Relaxed point defects in TaVC2 (I41/amd)

Each is one defect in a periodic cell, named by the atoms that it adds and removes. Nearby atoms may have rearranged, and its site needn't be the most stable one. Unless it was free, the lattice is the bulk crystal's, which may come from another functional.

One interstitial H atom (C8HTa4V4, net moment 0.1 μB), relaxed in r2SCAN with the lattice free:
17
Lattice="2.1967 2.2074 4.3796 -4.3653 -4.3737 -0.0349 4.3861 -4.3945 -0.0065" pbc="T T T"
V 2.201 -6.502 -0.003
C 2.183 -4.432 -0.013
H -2.557 -5.085 0.691
C 2.194 -6.565 2.131
Ta 0.01 -2.158 2.128
C 2.183 -2.19 2.143
Ta 4.35 -2.226 2.149
C -0.015 -4.381 2.168
V 2.128 -4.424 2.151
C 0.004 0.008 2.198
V 2.255 0.093 2.377
C 2.186 -4.371 4.296
Ta 6.51 -2.159 4.346
C 0.025 -2.123 4.333
V 4.394 -0.183 4.282
Ta 2.221 -2.19 4.354
C 2.216 0.018 4.356
